Relaxed structures: Pm-3m MgAu(111) on Fd-3m LuIr2(111)

4 cells of MgAu(111) on 3 of LuIr2(111), with [1-10] along [1-21]; the film is strained by −1.1% and −1.1% in the plane and +1.0% along its normal. The learned potential PET-MAD placed the film on the substrate, for up to three pairs of terminations. DFT then relaxed up to 6 Å on each side of the interface, with the rest of the substrate held and the rest of the film rigid, and the same atoms of each slab alone.

The interface (28 Au, 36 Ir, 18 Lu and 28 Mg atoms), relaxed in r2SCAN+rVV10:
110
Lattice="0 9.1006 0 -7.8814 -4.5503 0 0 0 38.4" pbc="T T F"
Lu -5.255 -3.034 6.832
Lu -2.628 1.516 6.832
Lu -0.001 6.066 6.832
Ir -5.254 -0.004 7.158
Ir -2.627 4.546 7.158
Ir 0 9.097 7.158
Lu -7.878 -1.519 7.92
Lu -5.251 3.032 7.92
Lu -2.623 7.582 7.92
Ir -5.244 -1.502 9.376
Ir -6.549 0.743 9.382
Ir -3.954 0.749 9.383
Ir -1.295 0.743 9.382
Ir -7.871 3.049 9.376
Ir -2.616 3.048 9.376
Ir -6.581 5.299 9.383
Ir -3.922 5.293 9.382
Ir -1.327 5.299 9.383
Lu -7.88 -1.518 11.063
Lu -5.253 3.032 11.063
Lu -2.626 7.582 11.063
Ir -5.253 -3.033 11.507
Ir -7.88 1.517 11.507
Ir -2.626 1.517 11.507
Lu -5.254 0 12.061
Lu 0 0 12.061
Lu -2.627 4.55 12.061
Ir -6.552 -2.28 13.649
Ir -1.316 2.269 13.649
Ir -7.876 0.018 13.652
Ir -2.624 0.013 13.662
Ir -6.563 2.27 13.695
Ir -3.926 2.275 13.708
Ir -5.247 4.564 13.699
Ir -3.938 6.814 13.658
Ir -1.291 6.835 13.656
Lu -5.235 -0.008 15.258
Lu -7.87 4.552 15.254
Lu -2.608 4.551 15.261
Ir -7.87 -1.503 15.749
Ir -2.624 7.572 15.772
Ir -5.259 3.046 15.856
Lu -7.837 1.527 16.396
Lu -2.632 1.522 16.387
Lu -5.226 6.029 16.412
Ir -6.457 -0.811 17.794
Ir -1.278 -0.722 17.817
Ir -0.03 1.483 17.789
Ir -1.271 3.846 17.842
Ir -2.544 6.036 17.835
Ir -3.926 -0.784 17.866
Ir -5.373 1.492 17.935
Ir -3.814 3.67 17.931
Ir -6.458 3.951 18.029
Mg -3.185 1.221 19.46
Mg -7.794 2.195 19.454
Mg -4.585 5.659 19.495
Mg -7.818 -1.528 19.967
Au -0.775 0.384 20.321
Au -5.139 -0.992 20.365
Au -1.765 5.104 20.377
Au -5.213 2.99 20.466
Mg -2.565 7.606 21.255
Mg -6.53 0.798 21.694
Mg -2.593 3.022 21.696
Mg -6.461 5.331 21.685
Au -3.845 0.761 22.283
Au -7.854 3.012 22.319
Au -3.89 5.362 22.339
Au -7.831 -1.514 22.587
Mg -5.154 -1.473 23.307
Mg -1.259 0.725 23.295
Mg -1.293 5.348 23.312
Mg -5.193 3.049 23.359
Au -2.559 7.618 24.272
Au -6.491 -3.738 24.385
Au -6.517 0.796 24.392
Au -2.542 3.051 24.392
Mg -7.803 -1.465 25.261
Mg -3.863 0.81 25.261
Mg -7.803 3.085 25.261
Mg -3.863 5.36 25.261
Au -5.176 -1.465 26.209
Au -1.236 0.81 26.209
Au -5.176 3.085 26.209
Au -1.236 5.36 26.209
Mg -6.492 -3.74 27.175
Mg -2.551 -1.465 27.175
Mg -6.492 0.81 27.175
Mg -2.551 3.085 27.175
Au -7.806 -1.465 28.101
Au -3.865 0.81 28.101
Au -7.806 3.085 28.101
Au -3.865 5.36 28.101
Mg -5.181 -1.465 28.981
Mg -1.24 0.81 28.981
Mg -5.181 3.085 28.981
Mg -1.24 5.36 28.981
Au -6.494 -3.741 30.075
Au -2.553 -1.466 30.075
Au -6.494 0.809 30.075
Au -2.553 3.084 30.075
Mg -7.807 -1.466 30.991
Mg -3.866 0.809 30.991
Mg -7.807 3.084 30.991
Mg -3.866 5.359 30.991
Au -5.179 -1.468 31.612
Au -1.238 0.807 31.612
Au -5.179 3.082 31.612
Au -1.238 5.357 31.612

The strained slab of Pm-3m MgAu(111) alone (28 Au and 28 Mg atoms), relaxed in r2SCAN+rVV10:
56
Lattice="0 9.1006 0 -7.8814 -4.5503 0 0 0 25.6" pbc="T T F"
Mg -7.838 -1.533 6.811
Mg -3.897 0.742 6.811
Mg -7.838 3.018 6.811
Mg -3.897 5.293 6.811
Au -5.229 -1.564 7.703
Au -1.288 0.711 7.702
Au -5.229 2.986 7.703
Au -1.288 5.261 7.702
Mg -6.529 0.735 8.594
Mg -2.587 3.01 8.594
Mg -6.529 5.285 8.594
Mg -2.587 7.561 8.594
Au -7.825 -1.512 9.639
Au -3.885 0.763 9.639
Au -7.825 3.038 9.639
Au -3.885 5.313 9.639
Mg -5.202 -1.521 10.529
Mg -1.262 0.755 10.528
Mg -5.202 3.03 10.529
Mg -1.262 5.305 10.528
Au -6.524 0.74 11.428
Au -2.584 3.015 11.428
Au -6.525 5.29 11.428
Au -2.583 7.565 11.428
Mg -7.818 -1.502 12.435
Mg -3.878 0.773 12.435
Mg -7.818 3.049 12.435
Mg -3.878 5.324 12.435
Au -5.191 -1.502 13.384
Au -1.251 0.773 13.384
Au -5.191 3.049 13.384
Au -1.251 5.324 13.384
Mg -6.507 0.774 14.349
Mg -2.566 3.049 14.349
Mg -6.507 5.324 14.349
Mg -2.566 7.599 14.349
Au -7.821 -1.502 15.275
Au -3.88 0.773 15.275
Au -7.821 3.048 15.275
Au -3.88 5.323 15.275
Mg -5.196 -1.502 16.155
Mg -1.255 0.773 16.155
Mg -5.196 3.048 16.155
Mg -1.255 5.324 16.155
Au -6.509 0.772 17.249
Au -2.568 3.048 17.249
Au -6.509 5.323 17.249
Au -2.568 7.598 17.249
Mg -7.822 -1.503 18.165
Mg -3.882 0.772 18.165
Mg -7.822 3.047 18.165
Mg -3.882 5.323 18.165
Au -5.194 -1.505 18.787
Au -1.253 0.77 18.787
Au -5.194 3.045 18.787
Au -1.253 5.321 18.787

The interface (28 Au, 36 Ir, 18 Lu and 28 Mg atoms), relaxed in r2SCAN+rVV10:
110
Lattice="0 9.1006 0 -7.8814 -4.5503 0 0 0 38.4" pbc="T T F"
Ir -5.25 -1.499 6.747
Ir -7.877 3.051 6.747
Ir -2.623 3.051 6.747
Ir -6.54 0.739 6.753
Ir -3.957 0.739 6.759
Ir -1.286 0.739 6.753
Ir -6.584 5.289 6.759
Ir -3.913 5.289 6.753
Ir -1.33 5.289 6.759
Lu -7.877 -1.522 7.994
Lu -5.25 3.029 7.994
Lu -2.623 7.579 7.994
Ir -5.249 -3.029 8.842
Ir -7.876 1.521 8.842
Ir -2.622 1.521 8.842
Lu -5.251 -0.004 9.298
Lu -7.878 4.547 9.298
Lu -2.624 4.547 9.298
Ir -6.57 -2.272 10.939
Ir -7.876 -0.008 10.933
Ir -2.622 -0.008 10.933
Ir -6.552 2.281 10.929
Ir -3.943 2.278 10.939
Ir -1.297 2.281 10.929
Ir -5.249 4.543 10.933
Ir -3.925 6.831 10.929
Ir -1.316 6.828 10.939
Lu -5.254 0 12.539
Lu 0 0 12.539
Lu -2.627 4.55 12.539
Ir -0.045 3.042 13.105
Ir -2.57 7.573 13.103
Ir -5.262 3.03 13.156
Lu -7.876 1.522 13.503
Lu -2.642 1.518 13.524
Lu -5.25 6.069 13.512
Ir -7.875 -3.053 15.175
Ir -3.938 -0.763 15.171
Ir -6.579 -0.731 15.192
Ir -2.63 6.052 15.221
Ir -1.313 -0.739 15.253
Ir -5.257 1.478 15.282
Ir -6.592 3.804 15.298
Ir -3.926 3.805 15.289
Ir -1.323 3.785 15.285
Lu -0.073 6.065 16.632
Lu -5.251 -3.03 16.669
Lu -2.624 1.487 16.7
Ir -5.174 -0.305 17.384
Ir -0.122 0.146 17.459
Ir -2.59 4.627 17.483
Lu -5.271 3.01 17.702
Lu -0.06 3.015 17.794
Lu -2.659 -1.503 17.916
Au -6.843 0.718 19.141
Au -3.875 0.902 19.437
Au -4.34 5.383 19.441
Au -7.695 3.215 19.6
Au -2.397 3.164 19.811
Mg -1.19 0.849 20.103
Mg -5.324 -1.325 20.17
Mg -1.428 5.569 20.203
Mg -5.163 3.143 20.77
Au -2.682 -1.316 21.165
Au -6.558 -3.571 21.355
Au -6.572 0.976 21.797
Mg -0.256 3.238 21.938
Mg -3.798 1.01 22.278
Mg -3.919 5.53 22.301
Mg -0.068 7.828 22.348
Au -5.304 -1.257 23.104
Au -1.245 1.027 23.198
Au -1.321 5.509 23.194
Au -5.268 3.251 23.383
Mg -2.659 -1.278 24.138
Mg -6.545 -3.505 24.177
Mg -2.608 3.275 24.163
Mg -6.579 0.969 24.368
Au -7.879 -1.27 25.144
Au -3.938 1.005 25.144
Au -7.879 3.28 25.144
Au -3.938 5.555 25.144
Mg -5.252 -1.27 26.092
Mg -1.311 1.005 26.092
Mg -5.252 3.28 26.092
Mg -1.311 5.555 26.092
Au -6.565 -3.546 27.052
Au -2.624 -1.271 27.052
Au -6.565 1.004 27.052
Au -2.624 3.279 27.052
Mg -7.879 -1.271 27.991
Mg -3.938 1.004 27.991
Mg -7.879 3.279 27.991
Mg -3.938 5.554 27.991
Au -5.253 -1.272 28.892
Au -1.312 1.004 28.892
Au -5.253 3.279 28.892
Au -1.312 5.554 28.892
Mg -6.569 -3.546 29.922
Mg -2.628 -1.271 29.922
Mg -6.569 1.004 29.922
Mg -2.628 3.279 29.922
Au -7.88 -1.27 30.823
Au -3.939 1.005 30.823
Au -7.88 3.28 30.823
Au -3.939 5.555 30.823
Mg -5.257 -1.27 31.714
Mg -1.317 1.005 31.714
Mg -5.257 3.28 31.714
Mg -1.317 5.555 31.714

The strained slab of Pm-3m MgAu(111) alone (28 Au and 28 Mg atoms), relaxed in r2SCAN+rVV10:
56
Lattice="0 9.1006 0 -7.8814 -4.5503 0 0 0 25.6" pbc="T T F"
Au -7.875 -1.275 6.837
Au -3.934 1 6.838
Au -7.875 3.276 6.837
Au -3.933 5.55 6.838
Mg -5.25 -1.279 7.345
Mg -1.309 0.997 7.348
Mg -5.251 3.272 7.346
Mg -1.308 5.547 7.348
Au -2.633 3.255 8.349
Au -6.573 -3.57 8.352
Au -2.633 -1.295 8.35
Au -6.572 0.979 8.352
Mg -7.876 -1.275 9.451
Mg -3.934 1.001 9.452
Mg -7.875 3.275 9.451
Mg -3.934 5.55 9.452
Au -5.236 -1.254 10.29
Au -1.294 1.021 10.292
Au -5.236 3.296 10.291
Au -1.295 5.572 10.293
Mg -6.558 -3.544 11.232
Mg -2.618 -1.269 11.232
Mg -6.557 1.006 11.232
Mg -2.618 3.281 11.231
Au -3.945 0.981 12.214
Au -0.004 3.256 12.214
Au -3.945 5.531 12.214
Au -0.004 7.806 12.214
Mg -5.259 -1.295 13.162
Mg -1.318 0.981 13.162
Mg -5.259 3.256 13.162
Mg -1.318 5.531 13.162
Au -6.572 -3.571 14.122
Au -2.631 -1.296 14.122
Au -6.572 0.98 14.122
Au -2.631 3.255 14.122
Mg -3.945 0.98 15.061
Mg -0.004 3.255 15.061
Mg -3.945 5.53 15.061
Mg -0.004 7.805 15.061
Au -5.26 -1.296 15.961
Au -1.319 0.979 15.961
Au -5.26 3.254 15.961
Au -1.319 5.529 15.961
Mg -6.576 -3.571 16.992
Mg -2.635 -1.296 16.992
Mg -6.576 0.979 16.992
Mg -2.635 3.255 16.992
Au -3.947 0.981 17.893
Au -0.006 3.256 17.893
Au -3.947 5.531 17.893
Au -0.006 7.806 17.893
Mg -5.265 -1.295 18.784
Mg -1.324 0.98 18.784
Mg -5.265 3.255 18.784
Mg -1.324 5.53 18.784

The interface (28 Au, 36 Ir, 18 Lu and 28 Mg atoms), relaxed in r2SCAN+rVV10:
110
Lattice="0 9.1006 0 -7.8814 -4.5503 0 0 0 38.4" pbc="T T F"
Lu -5.255 -3.034 6.686
Lu -2.628 1.516 6.686
Lu -0.001 6.066 6.686
Ir -5.254 -0.004 7.012
Ir -2.627 4.546 7.012
Ir 0 9.097 7.012
Lu -7.878 -1.519 7.774
Lu -5.251 3.032 7.774
Lu -2.623 7.582 7.774
Ir -5.244 -1.502 9.23
Ir -6.549 0.743 9.236
Ir -3.954 0.749 9.237
Ir -1.295 0.743 9.236
Ir -7.871 3.049 9.23
Ir -2.616 3.048 9.23
Ir -6.581 5.299 9.237
Ir -3.922 5.293 9.236
Ir -1.327 5.299 9.237
Lu -7.88 -1.518 10.917
Lu -5.253 3.032 10.917
Lu -2.626 7.582 10.917
Ir -5.253 -3.033 11.361
Ir -7.88 1.517 11.361
Ir -2.626 1.517 11.361
Lu -5.254 0 11.915
Lu 0 0 11.915
Lu -2.627 4.55 11.915
Ir -6.556 -2.288 13.513
Ir -2.622 0.016 13.515
Ir -6.585 2.279 13.512
Ir -3.919 2.274 13.525
Ir -1.325 2.265 13.539
Ir -5.257 4.566 13.537
Ir -0.006 4.569 13.528
Ir -3.955 6.815 13.528
Ir -1.299 6.819 13.53
Lu -5.249 -0.001 15.095
Lu -2.623 4.551 15.117
Lu -7.878 4.548 15.151
Ir -7.843 -1.511 15.625
Ir -2.638 -1.505 15.624
Ir -5.255 2.992 15.627
Lu -7.876 1.507 16.424
Lu -2.628 1.527 16.418
Lu -5.243 6.069 16.415
Ir -6.516 -0.769 17.68
Ir -3.955 -0.719 17.68
Ir -5.269 1.474 17.694
Ir -0.073 1.495 17.72
Ir -6.555 3.85 17.704
Ir -3.931 3.802 17.686
Ir -1.32 3.811 17.678
Ir -2.625 6.044 17.684
Ir -1.261 8.299 17.707
Au -6.014 -2.651 19.631
Au -2.55 0.641 19.639
Au -7.104 2 19.667
Au -2.617 4.543 19.956
Mg -3.494 -1.946 20.098
Mg -7.801 -0.534 20.079
Mg -4.399 2.476 20.099
Mg -7.86 4.556 20.316
Au -5.244 0.002 21.322
Au -1.408 2.315 21.543
Au -5.16 4.625 21.539
Au -1.256 6.72 21.544
Mg -6.538 -2.248 22.33
Mg -2.605 0.027 22.332
Mg -6.532 2.294 22.349
Mg -2.595 4.575 22.545
Au -3.868 -2.2 23.229
Au -7.843 -4.51 23.269
Au -7.832 -0.017 23.269
Au -3.957 2.329 23.271
Mg -5.221 0.026 24.196
Mg -1.291 2.284 24.282
Mg -5.237 4.598 24.285
Mg -1.269 6.863 24.283
Au -6.539 -2.241 25.192
Au -2.598 0.034 25.192
Au -6.539 2.31 25.192
Au -2.598 4.585 25.192
Mg -7.853 -4.516 26.14
Mg -3.912 -2.241 26.14
Mg -7.853 0.034 26.14
Mg -3.912 2.31 26.14
Au -5.225 0.034 27.099
Au -1.284 2.309 27.099
Au -5.225 4.584 27.099
Au -1.284 6.859 27.099
Mg -6.539 -2.242 28.039
Mg -2.598 0.033 28.039
Mg -6.539 2.308 28.039
Mg -2.598 4.584 28.039
Au -7.854 -4.517 28.939
Au -3.913 -2.242 28.939
Au -7.854 0.033 28.939
Au -3.913 2.308 28.939
Mg -5.229 0.033 29.969
Mg -1.289 2.309 29.969
Mg -5.229 4.584 29.969
Mg -1.289 6.859 29.969
Au -6.54 -2.24 30.871
Au -2.6 0.035 30.871
Au -6.54 2.31 30.871
Au -2.6 4.585 30.871
Mg -7.858 -4.516 31.761
Mg -3.918 -2.241 31.761
Mg -7.858 0.034 31.761
Mg -3.918 2.309 31.761
